Relaxed crystal structures

Cs2NaBiI6 (Fm-3m), relaxed in PBE:
{"group": "Fm-3m", "cell": {"a": 12.52}, "sites": [["Cs", "8c", 0.25, 0.25, 0.25], ["Na", "4b", 0.5, 0.5, 0.5], ["Bi", "4a", 0, 0, 0], ["I", "24e", 0.2466, 0, 0]]}

CsVN2 (Fd-3m), relaxed in PBE:
{"group": "Fd-3m", "origin": 2, "cell": {"a": 8.378}, "sites": [["Cs", "8b", 0.375, 0.375, 0.375], ["V", "8a", 0.125, 0.125, 0.125], ["N", "16c", 0, 0, 0]]}

Cs2TiMoN4 (F-43m), relaxed in PBE:
{"group": "F-43m", "cell": {"a": 8.707}, "sites": [["Cs", "4b", 0.5, 0.5, 0.5], ["Cs", "4d", 0.75, 0.75, 0.75], ["Ti", "4a", 0, 0, 0], ["Mo", "4c", 0.25, 0.25, 0.25], ["N", "16e", 0.1267, 0.1267, 0.1267]]}

Cs3VSe4 (P21/m), relaxed in PBE:
{"group": "P2_1/m", "cell": {"a": 8.067, "b": 11.059, "c": 7.789, "beta": 102.02}, "sites": [["Cs", "2e", 0.1125, 0.25, 0.6333], ["Cs", "4f", 0.7035, 0.5079, 0.8157], ["V", "2e", 0.742, 0.25, 0.1947], ["Se", "2e", 0.4963, 0.25, 0.9849], ["Se", "2e", 0.9708, 0.25, 1.0587], ["Se", "4f", 0.751, 0.4212, 0.3616]]}
